Relaxed structures: Fm-3m Rb2O(100) on Pnna GeAsSe(001)

5 cells of Rb2O(100) on 2 of GeAsSe(001), with [031] along [100]; the film is strained by −3.9% and −4.0% in the plane and +1.2% along its normal. The learned potential PET-MAD placed the film on the substrate, for up to three pairs of terminations. DFT then relaxed up to 6 Å on each side of the interface, with the rest of the substrate held and the rest of the film rigid, and the same atoms of each slab alone.

The interface (32 As, 32 Ge, 30 O, 60 Rb and 32 Se atoms), relaxed in r2SCAN+rVV10:
186
Lattice="10.1823 0 0 0 10.1889 0 0 0 57.6" pbc="T T F"
Se 4.739 1.583 6.882
Se 9.83 1.583 6.882
Se 2.9 8.609 6.88
Se 7.992 8.609 6.88
As 2.148 4.232 7.158
As 7.239 4.232 7.158
As 0.402 5.965 7.157
As 5.493 5.965 7.157
Ge 3.823 0 8.364
Ge 8.914 0 8.364
Ge 1.03 2.556 8.556
Ge 6.122 2.556 8.556
Ge 1.521 7.64 8.558
Ge 6.612 7.64 8.558
Ge 3.821 5.096 8.761
Ge 8.912 5.096 8.761
As 2.145 0.879 9.957
As 7.237 0.879 9.957
As 0.406 9.315 9.962
As 5.497 9.315 9.962
Se 4.718 3.491 10.236
Se 9.809 3.491 10.236
Se 2.925 6.698 10.236
Se 8.016 6.698 10.236
Se 2.181 3.502 12.859
Se 7.272 3.502 12.859
Se 0.365 6.687 12.859
Se 5.456 6.687 12.859
As 4.691 0.873 13.094
As 9.783 0.873 13.094
As 2.945 9.316 13.094
As 8.037 9.316 13.094
Ge 1.273 5.094 14.345
Ge 6.364 5.094 14.345
Ge 3.595 2.547 14.52
Ge 8.687 2.547 14.52
Ge 4.041 7.642 14.52
Ge 9.133 7.642 14.52
Ge 1.273 0 14.696
Ge 6.364 0 14.696
As 4.691 4.222 15.947
As 9.783 4.222 15.947
As 2.945 5.967 15.947
As 8.037 5.967 15.947
Se 2.181 1.592 16.182
Se 7.272 1.592 16.182
Se 0.365 8.597 16.182
Se 5.456 8.597 16.182
Se 4.726 1.592 18.781
Se 9.818 1.592 18.781
Se 2.91 8.597 18.781
Se 8.002 8.597 18.781
As 2.146 4.222 19.016
As 7.237 4.222 19.016
As 0.4 5.967 19.016
As 5.491 5.967 19.016
Ge 3.818 0 20.267
Ge 8.909 0 20.267
Ge 1.05 2.547 20.442
Ge 6.141 2.547 20.442
Ge 1.496 7.642 20.442
Ge 6.587 7.642 20.442
Ge 3.818 5.094 20.618
Ge 8.909 5.094 20.618
As 2.146 0.873 21.868
As 7.237 0.873 21.868
As 0.4 9.316 21.868
As 5.491 9.316 21.868
Se 4.726 3.502 22.103
Se 9.818 3.502 22.103
Se 2.91 6.687 22.103
Se 8.002 6.687 22.103
Se 2.206 3.458 24.733
Se 7.247 3.464 24.668
Se 0.395 6.729 24.668
Se 5.435 6.733 24.73
As 4.702 0.856 24.987
As 9.803 0.854 24.951
As 2.941 9.337 24.986
As 8.025 9.34 24.951
Ge 1.291 5.111 26.15
Ge 6.351 5.083 26.149
Ge 8.689 2.56 26.314
Ge 9.137 7.633 26.316
Ge 3.618 2.549 26.415
Ge 4.025 7.644 26.413
Ge 1.278 0.015 26.589
Ge 6.367 10.176 26.588
As 9.776 4.245 27.718
As 8.048 5.948 27.716
As 4.707 4.264 27.817
As 2.935 5.93 27.817
Se 7.292 1.644 28.037
Se 0.356 8.545 28.038
Se 2.212 1.599 28.122
Se 5.434 8.59 28.119
Rb 4.927 1.899 30.733
Rb 2.766 8.288 30.737
Rb 8.932 0.001 30.75
Rb 1.163 3.958 30.823
Rb 6.538 6.229 30.843
O 10.066 2.002 32.36
O 5.869 4.008 32.357
O 1.926 6.131 32.357
O 7.913 8.134 32.368
O 3.9 10.16 32.4
Rb 7.979 3.03 33.629
Rb 10.003 7.107 33.636
Rb 1.876 0.992 33.8
Rb 3.899 5.068 33.798
Rb 5.926 9.145 33.806
Rb 4.924 2.016 34.119
Rb 0.836 4.063 34.131
Rb 6.97 6.068 34.133
Rb 2.883 8.116 34.119
Rb 8.996 10.162 34.117
O 6.969 0.997 35.717
O 2.877 3.036 35.728
O 8.996 5.068 35.701
O 4.932 7.099 35.73
O 0.842 9.14 35.717
Rb 1.869 0.993 37.384
Rb 4.923 2.012 37.384
Rb 7.978 3.03 37.384
Rb 0.851 4.049 37.384
Rb 3.905 5.068 37.384
Rb 6.96 6.087 37.384
Rb 10.015 7.106 37.384
Rb 2.887 8.125 37.384
Rb 5.942 9.144 37.384
Rb 8.996 10.163 37.384
O 10.015 2.012 39.081
O 5.942 4.049 39.081
O 1.869 6.087 39.081
O 7.978 8.125 39.081
O 3.905 10.163 39.081
Rb 1.869 0.993 40.778
Rb 4.923 2.012 40.778
Rb 7.978 3.03 40.778
Rb 0.851 4.049 40.778
Rb 3.905 5.068 40.778
Rb 6.96 6.087 40.778
Rb 10.015 7.106 40.778
Rb 2.887 8.125 40.778
Rb 5.942 9.144 40.778
Rb 8.996 10.163 40.778
O 6.96 0.993 42.475
O 2.887 3.03 42.475
O 8.996 5.068 42.475
O 4.923 7.106 42.475
O 0.851 9.144 42.475
Rb 1.869 0.993 44.172
Rb 4.923 2.012 44.172
Rb 7.978 3.03 44.172
Rb 0.851 4.049 44.172
Rb 3.905 5.068 44.172
Rb 6.96 6.087 44.172
Rb 10.015 7.106 44.172
Rb 2.887 8.125 44.172
Rb 5.942 9.144 44.172
Rb 8.996 10.163 44.172
O 10.014 2.01 45.839
O 5.941 4.048 45.839
O 1.868 6.086 45.839
O 7.978 8.124 45.839
O 3.905 10.161 45.839
Rb 1.868 0.99 47.396
Rb 7.977 3.028 47.396
Rb 3.904 5.066 47.396
Rb 10.014 7.104 47.396
Rb 5.941 9.142 47.396
Rb 4.92 2.011 47.844
Rb 0.847 4.049 47.844
Rb 6.957 6.087 47.844
Rb 2.884 8.125 47.844
Rb 8.993 10.162 47.844
O 6.954 0.99 49.269
O 2.881 3.028 49.269
O 8.99 5.066 49.269
O 4.917 7.103 49.269
O 0.845 9.141 49.269
Rb 1.902 0.972 50.765
Rb 8.012 3.01 50.765
Rb 3.939 5.047 50.765
Rb 10.048 7.085 50.765
Rb 5.975 9.123 50.765

The strained slab of Fm-3m Rb2O(100) alone (30 O and 60 Rb atoms), relaxed in r2SCAN+rVV10:
90
Lattice="10.1823 0 0 0 10.1889 0 0 0 33.6" pbc="T T F"
Rb 4.933 2.011 6.837
Rb 0.86 4.049 6.837
Rb 6.969 6.087 6.837
Rb 2.896 8.125 6.837
Rb 9.005 10.162 6.837
O 10.026 2.01 8.282
O 5.953 4.048 8.282
O 1.88 6.086 8.282
O 7.989 8.124 8.282
O 3.916 10.161 8.282
Rb 1.879 0.991 9.731
Rb 7.989 3.029 9.731
Rb 3.916 5.067 9.731
Rb 10.025 7.104 9.731
Rb 5.952 9.142 9.731
Rb 4.934 2.01 10.169
Rb 0.861 4.048 10.169
Rb 6.971 6.085 10.169
Rb 2.898 8.123 10.169
Rb 9.007 10.161 10.169
O 6.972 0.992 11.706
O 2.899 3.03 11.706
O 9.008 5.068 11.706
O 4.936 7.106 11.706
O 0.863 9.143 11.706
Rb 1.882 0.992 13.402
Rb 4.937 2.011 13.402
Rb 7.991 3.03 13.402
Rb 0.864 4.049 13.402
Rb 3.918 5.068 13.402
Rb 6.973 6.087 13.402
Rb 10.028 7.106 13.402
Rb 2.9 8.124 13.402
Rb 5.955 9.143 13.402
Rb 9.009 10.162 13.402
O 10.028 2.011 15.099
O 5.955 4.049 15.099
O 1.882 6.087 15.099
O 7.991 8.124 15.099
O 3.918 10.162 15.099
Rb 1.882 0.992 16.796
Rb 4.937 2.011 16.796
Rb 7.991 3.03 16.796
Rb 0.864 4.049 16.796
Rb 3.918 5.068 16.796
Rb 6.973 6.087 16.796
Rb 10.028 7.106 16.796
Rb 2.9 8.124 16.796
Rb 5.955 9.143 16.796
Rb 9.009 10.162 16.796
O 6.973 0.992 18.493
O 2.9 3.03 18.493
O 9.009 5.068 18.493
O 4.937 7.106 18.493
O 0.864 9.143 18.493
Rb 1.882 0.992 20.19
Rb 4.937 2.011 20.19
Rb 7.991 3.03 20.19
Rb 0.864 4.049 20.19
Rb 3.918 5.068 20.19
Rb 6.973 6.087 20.19
Rb 10.028 7.106 20.19
Rb 2.9 8.124 20.19
Rb 5.955 9.143 20.19
Rb 9.009 10.162 20.19
O 10.027 2.01 21.857
O 5.954 4.048 21.857
O 1.881 6.085 21.857
O 7.991 8.123 21.857
O 3.918 10.161 21.857
Rb 1.881 0.99 23.414
Rb 7.99 3.028 23.414
Rb 3.917 5.066 23.414
Rb 10.027 7.103 23.414
Rb 5.954 9.141 23.414
Rb 4.933 2.011 23.862
Rb 0.861 4.049 23.862
Rb 6.97 6.087 23.862
Rb 2.897 8.124 23.862
Rb 9.006 10.162 23.862
O 6.967 0.99 25.288
O 2.894 3.028 25.288
O 9.004 5.065 25.288
O 4.931 7.103 25.288
O 0.858 9.141 25.288
Rb 1.916 0.971 26.783
Rb 8.025 3.009 26.783
Rb 3.952 5.047 26.783
Rb 10.061 7.085 26.783
Rb 5.989 9.123 26.783
